Relaxed structures: Mo0.5W0.5S2 on SnSb2Te4

In the stack, the two sheets are strained by up to about 3% to share a cell.

The stack (Mo8S32Sb18Sn9Te36W8), relaxed in r2SCAN+rVV10:
111
Lattice="12.8322 0 0 -6.4156 11.1127 0 0 0 31.6941" pbc="T T F"
Te 0 0 6.974
Te 4.276 0.001 6.975
Te 8.556 0.001 6.975
Te -2.138 3.703 6.976
Te 2.139 3.703 6.975
Te 6.416 3.704 6.976
Te -4.278 7.41 6.976
Te 0 7.408 6.975
Te 4.279 7.409 6.975
Sb 2.139 1.235 8.643
Sb 6.416 1.235 8.646
Sb 10.693 1.234 8.644
Sb 0 4.94 8.646
Sb 4.277 4.939 8.646
Sb 8.555 4.939 8.646
Sb -2.138 8.643 8.646
Sb 2.139 8.643 8.647
Sb 6.416 8.643 8.644
Te 0 2.469 10.644
Te 4.278 2.47 10.644
Te 8.554 2.47 10.643
Te -2.139 6.173 10.643
Te 2.14 6.173 10.643
Te 6.416 6.173 10.643
Te -4.277 9.878 10.644
Te 0 9.879 10.643
Te 4.278 9.878 10.643
Sn 0.001 0.001 12.535
Sn 4.272 0.001 12.531
Sn 8.559 0.001 12.53
Sn -2.136 3.7 12.53
Sn 2.137 3.699 12.531
Sn 6.416 3.704 12.532
Sn -4.279 7.413 12.53
Sn 0 7.408 12.532
Sn 4.28 7.412 12.53
Te 2.139 1.235 14.412
Te 6.417 1.234 14.422
Te 10.692 1.235 14.418
Te -0.001 4.94 14.42
Te 4.277 4.94 14.422
Te 8.556 4.939 14.425
Te -2.138 8.642 14.42
Te 2.139 8.643 14.423
Te 6.416 8.642 14.418
Sb 0.002 2.469 16.417
Sb 4.273 2.467 16.412
Sb 8.556 2.465 16.406
Sb -2.132 6.177 16.41
Sb 2.136 6.176 16.416
Sb 6.413 6.177 16.406
Sb -4.276 9.88 16.417
Sb 0.001 9.874 16.416
Sb 4.276 9.877 16.417
Te 0.003 0.001 18.095
Te -2.122 3.699 18.079
Te 2.131 3.702 18.093
Te 6.406 3.699 18.069
Te -4.273 7.426 18.079
Te 0.006 7.412 18.095
Te 4.267 7.418 18.087
Te -2.145 11.108 18.092
Te 2.142 11.099 18.087
S 1.919 1.099 21.571
S 5.127 1.103 21.585
S 8.331 1.112 21.597
S 11.531 1.099 21.576
S 0.307 3.877 21.577
S 3.528 3.875 21.585
S 6.735 3.88 21.618
S 9.92 3.877 21.605
S -1.301 6.649 21.584
S 1.916 6.646 21.573
S 5.137 6.645 21.595
S 8.326 6.636 21.604
S -2.898 9.429 21.576
S 0.306 9.436 21.572
S 3.522 9.434 21.576
S 6.725 9.422 21.575
Mo 0.305 0.167 23.122
W 3.525 0.174 23.123
Mo 6.721 0.168 23.135
W 9.939 0.174 23.13
Mo -1.3 2.945 23.134
Mo 5.117 2.945 23.147
W 1.921 2.952 23.123
W 0.316 5.73 23.125
Mo 3.514 5.723 23.134
Mo -4.507 8.499 23.134
W -1.288 8.508 23.124
Mo 1.909 8.501 23.121
W 5.129 8.507 23.128
W 8.336 2.953 23.158
Mo -2.903 5.723 23.151
W 6.733 5.729 23.158
S 1.917 1.099 24.669
S 5.115 1.088 24.684
S 8.335 1.09 24.69
S 11.538 1.091 24.677
S 0.317 3.876 24.673
S 3.507 3.872 24.684
S 6.725 3.873 24.705
S 9.938 3.87 24.698
S -1.283 6.659 24.681
S 1.908 6.653 24.675
S 5.119 6.66 24.689
S 8.329 6.657 24.698
S -2.893 9.434 24.672
S 0.308 9.425 24.675
S 3.52 9.431 24.672
S 6.723 9.432 24.676
